Relaxed crystal structures

SrCaNi8Sn4 (I422), relaxed in r2SCAN:
{"group": "I422", "cell": {"a": 7.75, "c": 7.738}, "sites": [["Sr", "2a", 0, 0, 0], ["Ca", "2b", 0, 0, 0.5], ["Ni", "16k", 0.1349, 0.3607, 0.587], ["Sn", "8j", 0.3405, 0.8405, 0.25]]}

Lu6Ni2Sn (Immm), relaxed in r2SCAN:
{"group": "Immm", "cell": {"a": 9.128, "b": 9.363, "c": 9.825}, "sites": [["Lu", "8n", 0.2924, 0.1831, 0], ["Lu", "8m", 0.306, 0, 0.3253], ["Lu", "8l", 0, 0.2088, 0.2321], ["Ni", "4j", 0.5, 0, 0.1246], ["Ni", "4g", 0, 0.3546, 0], ["Sn", "2a", 0, 0, 0], ["Sn", "2c", 0.5, 0.5, 0]]}

Lu12Ni2Sn3 (I4/mmm), relaxed in r2SCAN:
{"group": "I4/mmm", "cell": {"a": 9.39, "c": 9.711}, "sites": [["Lu", "8h", 0.3135, 0.3135, 0], ["Lu", "16n", 0, 0.2487, 0.2056], ["Ni", "4e", 0, 0, 0.3603], ["Sn", "2a", 0, 0, 0], ["Sn", "4c", 0, 0.5, 0]]}

Lu12Ni2Sn2Si (I4/mmm), no spin, relaxed in r2SCAN:
{"group": "I4/mmm", "cell": {"a": 9.398, "c": 9.486}, "sites": [["Lu", "8h", 0.3152, 0.3152, 0], ["Lu", "16n", 0, 0.2432, 0.1959], ["Ni", "4e", 0, 0, 0.3582], ["Sn", "4c", 0, 0.5, 0], ["Si", "2a", 0, 0, 0]]}

Ca12Ni2Sn3 (I4/mmm), relaxed in r2SCAN:
{"group": "I4/mmm", "cell": {"a": 9.999, "c": 10.295}, "sites": [["Ca", "8h", 0.3075, 0.3075, 0], ["Ca", "16n", 0, 0.2522, 0.2018], ["Ni", "4e", 0, 0, 0.3893], ["Sn", "2a", 0, 0, 0], ["Sn", "4c", 0, 0.5, 0]]}

Ba12Ni2Sn3 (I4/mmm), relaxed in r2SCAN:
{"group": "I4/mmm", "cell": {"a": 11.025, "c": 11.877}, "sites": [["Ba", "8h", 0.3103, 0.3103, 0], ["Ba", "16n", 0, 0.2498, 0.1947], ["Ni", "4e", 0, 0, 0.4042], ["Sn", "2a", 0, 0, 0], ["Sn", "4c", 0, 0.5, 0]]}

Ca6NiZnSn (Immm), relaxed in r2SCAN:
{"group": "Immm", "cell": {"a": 9.805, "b": 10.222, "c": 10.564}, "sites": [["Ca", "8n", 0.2907, 0.177, 0], ["Ca", "8m", 0.3086, 0, 0.324], ["Ca", "8l", 0, 0.194, 0.2487], ["Ni", "4j", 0.5, 0, 0.1094], ["Zn", "4g", 0, 0.3322, 0], ["Sn", "2a", 0, 0, 0], ["Sn", "2c", 0.5, 0.5, 0]]}

La6NiZnSn (Immm), relaxed in r2SCAN:
{"group": "Immm", "cell": {"a": 9.442, "b": 10.341, "c": 11.331}, "sites": [["La", "8n", 0.3015, 0.1823, 0], ["La", "8m", 0.3047, 0, 0.3073], ["La", "8l", 0, 0.1968, 0.2266], ["Ni", "4j", 0.5, 0, 0.1182], ["Zn", "4g", 0, 0.3652, 0], ["Sn", "2a", 0, 0, 0], ["Sn", "2c", 0.5, 0.5, 0]]}

Ca6MgNiSn (Immm), no spin, relaxed in r2SCAN:
{"group": "Immm", "cell": {"a": 10.147, "b": 10.15, "c": 11.283}, "sites": [["Ca", "8n", 0.2973, 0.1799, 0], ["Ca", "8m", 0.3195, 0, 0.316], ["Ca", "8l", 0, 0.1967, 0.2503], ["Ni", "4j", 0.5, 0, 0.1027], ["Sn", "4g", 0, 0.3258, 0], ["Mg", "2a", 0, 0, 0], ["Mg", "2c", 0.5, 0.5, 0]]}

Y6NiZnSn (Immm), relaxed in r2SCAN:
{"group": "Immm", "cell": {"a": 9.325, "b": 9.79, "c": 10.515}, "sites": [["Y", "8n", 0.296, 0.1826, 0], ["Y", "8m", 0.3113, 0, 0.3115], ["Y", "8l", 0, 0.198, 0.2344], ["Ni", "4j", 0.5, 0, 0.1173], ["Zn", "4g", 0, 0.3513, 0], ["Sn", "2a", 0, 0, 0], ["Sn", "2c", 0.5, 0.5, 0]]}

Ca6NiZnSn (Immm), no spin, relaxed in r2SCAN:
{"group": "Immm", "cell": {"a": 9.864, "b": 10.096, "c": 10.642}, "sites": [["Ca", "8n", 0.2744, 0.1877, 0], ["Ca", "8m", 0.298, 0, 0.3311], ["Ca", "8l", 0, 0.2045, 0.2358], ["Zn", "4j", 0.5, 0, 0.1154], ["Ni", "4g", 0, 0.385, 0], ["Sn", "2a", 0, 0, 0], ["Sn", "2c", 0.5, 0.5, 0]]}

Ca6NiGaSn (Immm), relaxed in r2SCAN:
{"group": "Immm", "cell": {"a": 9.873, "b": 10.016, "c": 10.704}, "sites": [["Ca", "8n", 0.2751, 0.187, 0], ["Ca", "8m", 0.2988, 0, 0.3303], ["Ca", "8l", 0, 0.2067, 0.2369], ["Ga", "4j", 0.5, 0, 0.1169], ["Ni", "4g", 0, 0.3839, 0], ["Sn", "2a", 0, 0, 0], ["Sn", "2c", 0.5, 0.5, 0]]}
